Hexagonal Mn6BSiGe from first principles

Mn6BSiGe was derived from Mn6BGe2 (P-62m; itself a constructed crystal) by replacing 50% of the Ge by Si in an ordered pattern.

The geometry is from r2SCAN (VASP, 520 eV cutoff) under symmetry constraints. Values from PBEsol (Quantum ESPRESSO), the machine-learned potential MACE-MPA-0 and SOGGA (VASP) follow a separate relaxation.

Computing times, on virtual CPUs of a shared AMD EPYC server
Method | k-points | One run
r2SCAN (VASP) | 6×6×11 | not given
r2SCAN (GPAW) | 6×6×11 | 2.5 min on 8 CPUs
PBEsol (Quantum ESPRESSO) | 6×6×11 | not given
SOGGA (VASP) | 6×6×11 | not given
MACE-MPA-0 | n/a | under 1 s on 1 CPU
PBEsol+DMFT (w2dynamics) | 14×8×8 | not given
One run is the wall time to compute the 9-atom cell from scratch, at fixed geometry with those k-points, plus any analysis of its bands, orbitals and charges, which differs between methods. DMFT's k-points and times are for primitive cells, which can have fewer atoms, and one run covers its bands and all the iterations of its loop.

r2SCAN tends to overstate a metal's moments. The formation energy's elemental references include antiferromagnetic fcc Mn. SOGGA is a GGA for solids, which keeps the gradient expansion to second order. The density of states is a broadened average over interpolated bands, and can be 20% or more from the value at the Fermi level itself. The spins were started parallel, and another order may lie lower.

The crystal is hexagonal (P-6). Its primitive cell in fractional coordinates:
a, b, c = 6.427, 6.427, 3.116 Å; α, β, γ = 90°, 90°, 120°
B 0 0 0.5
Mn 0.2375 0.9988 0
Mn 0.7613 0.7625 0
Mn 0.0012 0.2387 0
Mn 0.6022 0.9915 0.5
Mn 0.3893 0.3978 0.5
Mn 0.0085 0.6107 0.5
Si 0.3333 0.6667 0
Ge 0.6667 0.3333 0

At 0 K, MACE-MPA-0 finds no imaginary vibration in a supercell of 18 atoms.

Formation energy (eV/atom): r2SCAN gives −0.276, PBEsol gives −0.299, MACE-MPA-0 gives −0.294, SOGGA gives −0.342
Spin moment per atom (μB): r2SCAN gives 2.03, PBEsol gives 0.79, SOGGA gives 0.80
Volume per atom (Å³): r2SCAN gives 12.39, PBEsol gives 10.75, MACE-MPA-0 gives 11.29, SOGGA gives 10.65
Bulk modulus (GPa): MACE-MPA-0 gives 136
Density of states within 0.4 eV of E_F (states/eV per atom): r2SCAN gives 0.50, PBEsol gives 0.91, SOGGA gives 0.92

It has no band gap in r2SCAN, and the states at the Fermi level are mainly Mn d. Dynamical mean-field theory (PBEsol+DMFT in w2dynamics; U = 6 eV and J = 0.76 eV on Mn d) describes the paramagnet at 600 K. Such results depend on U and J. The paramagnet is a bad metal, in which d electrons of Mn scatter too strongly to form quasiparticles, so it has no mass enhancement. It has unscreened d moments of up to 2.7 μB.